Relaxed structures: P63/mmc Hf2S(0001) on Pnma GeSe(100)

7 cells of Hf2S(0001) on 4 of GeSe(100), with [1-540] along [021]; the film is strained by +2.7% and −1.8% in the plane and −0.3% along its normal. The learned potential PET-MAD placed the film on the substrate, for up to three pairs of terminations. DFT then relaxed up to 6 Å on each side of the interface, with the rest of the substrate held and the rest of the film rigid, and the same atoms of each slab alone.

The interface (40 Ge, 28 Hf, 14 S and 40 Se atoms), relaxed in r2SCAN+rVV10:
122
Lattice="7.5709 4.5711 0 -7.5709 4.5711 0 0 0 50.4" pbc="T T F"
Ge -0.952 2.819 6.943
Ge 2.833 2.819 6.943
Ge -0.952 7.391 6.943
Ge 2.833 7.391 6.943
Se -6.628 4.536 7.155
Se -2.842 4.536 7.155
Se 0.943 4.536 7.155
Se 4.729 4.536 7.155
Se -0.948 2.262 9.415
Se 2.837 2.262 9.415
Se -0.948 6.833 9.415
Se 2.837 6.833 9.415
Ge -6.627 5.123 9.631
Ge -2.841 5.123 9.631
Ge 0.944 5.123 9.631
Ge 4.729 5.123 9.631
Ge -4.732 4.04 12.459
Ge -0.946 4.04 12.459
Ge 2.839 4.04 12.459
Ge 6.625 4.04 12.459
Se -2.839 2.337 12.727
Se 0.946 2.337 12.727
Se -2.839 6.908 12.727
Se 0.946 6.908 12.727
Se -4.732 4.623 14.955
Se -0.946 4.623 14.955
Se 2.839 4.623 14.955
Se 6.625 4.623 14.955
Ge -2.839 1.754 15.223
Ge 0.946 1.754 15.223
Ge -2.839 6.325 15.223
Ge 0.946 6.325 15.223
Ge -0.946 2.817 17.911
Ge 2.839 2.817 17.911
Ge -0.946 7.388 17.911
Ge 2.839 7.388 17.911
Se -6.625 4.519 18.179
Se -2.839 4.519 18.179
Se 0.946 4.519 18.179
Se 4.732 4.519 18.179
Se -0.946 2.234 20.407
Se 2.839 2.234 20.407
Se -0.946 6.805 20.407
Se 2.839 6.805 20.407
Ge -6.625 5.103 20.675
Ge -2.839 5.103 20.675
Ge 0.946 5.103 20.675
Ge 4.732 5.103 20.675
Ge -4.732 4.04 23.363
Ge -0.946 4.04 23.363
Ge 2.839 4.04 23.363
Ge 6.625 4.04 23.363
Se -2.839 2.337 23.631
Se 0.946 2.337 23.631
Se -2.839 6.908 23.631
Se 0.946 6.908 23.631
Se -4.732 4.623 25.859
Se -0.946 4.623 25.859
Se 2.839 4.623 25.859
Se 6.625 4.623 25.859
Ge -2.839 1.754 26.127
Ge 0.946 1.754 26.127
Ge -2.839 6.325 26.127
Ge 0.946 6.325 26.127
Ge 2.783 7.446 28.142
Ge -0.888 3.163 28.247
Se -6.644 4.288 29.049
Se -2.937 4.473 29.027
Se 0.747 4.914 29.2
Se 4.625 4.934 29.175
Ge -1.203 7.519 29.16
Ge 2.755 3.279 29.262
Se -0.261 2.024 30.775
Ge -2.527 1.542 31.517
Ge -5.57 4.469 31.459
Ge -2.865 4.205 31.583
Ge -0.2 4.292 31.6
Se 2.147 6.536 31.798
Se -1.135 7.472 31.827
Se 2.988 3.216 31.892
Hf -0.294 1.985 33.632
Hf 4.938 4.07 33.642
Hf -3.639 2.632 33.738
Hf 1.656 4.647 33.7
Hf -1.52 5.428 33.658
Hf -4.657 5.838 33.661
Hf 0.718 7.924 33.697
Hf 1.447 2.704 36.017
Hf -1.785 3.399 35.992
Hf 6.823 4.695 36.004
Hf 3.558 5.331 36.046
Hf 0.33 6.01 36.035
Hf -2.906 6.67 36.024
Hf -5.054 4.031 36.066
S 1.079 0.794 37.769
S -2.16 1.456 37.755
S 3.244 3.405 37.782
S 0.006 4.058 37.761
S -3.226 4.716 37.763
S 2.159 6.672 37.783
S -1.084 7.337 37.774
Hf 1.428 2.731 39.516
Hf -1.817 3.384 39.516
Hf -5.061 4.037 39.516
Hf 6.836 4.69 39.516
Hf 3.591 5.343 39.516
Hf 0.346 5.996 39.516
Hf -2.898 6.649 39.516
Hf -0.396 2.049 41.923
Hf -3.64 2.702 41.923
Hf 5.012 4.008 41.923
Hf 1.767 4.661 41.923
Hf -1.477 5.314 41.923
Hf -4.722 5.967 41.923
Hf 0.686 7.926 41.923
S 1.023 0.712 43.45
S -2.222 1.365 43.45
S 3.186 3.324 43.45
S -0.059 3.977 43.45
S -3.303 4.63 43.45
S 2.104 6.589 43.45
S -1.14 7.242 43.45

The strained slab of P63/mmc Hf2S(0001) alone (28 Hf and 14 S atoms), relaxed in r2SCAN+rVV10:
42
Lattice="7.5709 4.5711 0 -7.5709 4.5711 0 0 0 23.04" pbc="T T F"
Hf -0.382 2.024 6.637
Hf -3.627 2.677 6.637
Hf 5.026 3.983 6.637
Hf 1.781 4.636 6.637
Hf -1.464 5.29 6.637
Hf -4.708 5.942 6.637
Hf 0.699 7.902 6.637
Hf 1.442 2.712 8.949
Hf -1.803 3.365 8.949
Hf -5.048 4.019 8.949
Hf 6.849 4.671 8.949
Hf 3.605 5.325 8.949
Hf 0.36 5.978 8.949
Hf -2.885 6.63 8.949
S 1.098 0.78 10.718
S -2.147 1.433 10.718
S 3.261 3.392 10.718
S 0.017 4.045 10.718
S -3.228 4.698 10.718
S 2.18 6.657 10.718
S -1.065 7.31 10.718
Hf 1.444 2.716 12.469
Hf -1.801 3.369 12.469
Hf -5.045 4.022 12.469
Hf 6.852 4.675 12.469
Hf 3.607 5.328 12.469
Hf 0.362 5.981 12.469
Hf -2.882 6.634 12.469
Hf -0.38 2.034 14.876
Hf -3.624 2.687 14.876
Hf 5.028 3.993 14.876
Hf 1.783 4.646 14.876
Hf -1.461 5.299 14.876
Hf -4.706 5.952 14.876
Hf 0.702 7.911 14.876
S 1.039 0.697 16.403
S -2.206 1.35 16.403
S 3.202 3.309 16.403
S -0.043 3.962 16.403
S -3.287 4.614 16.403
S 2.12 6.574 16.403
S -1.124 7.227 16.403
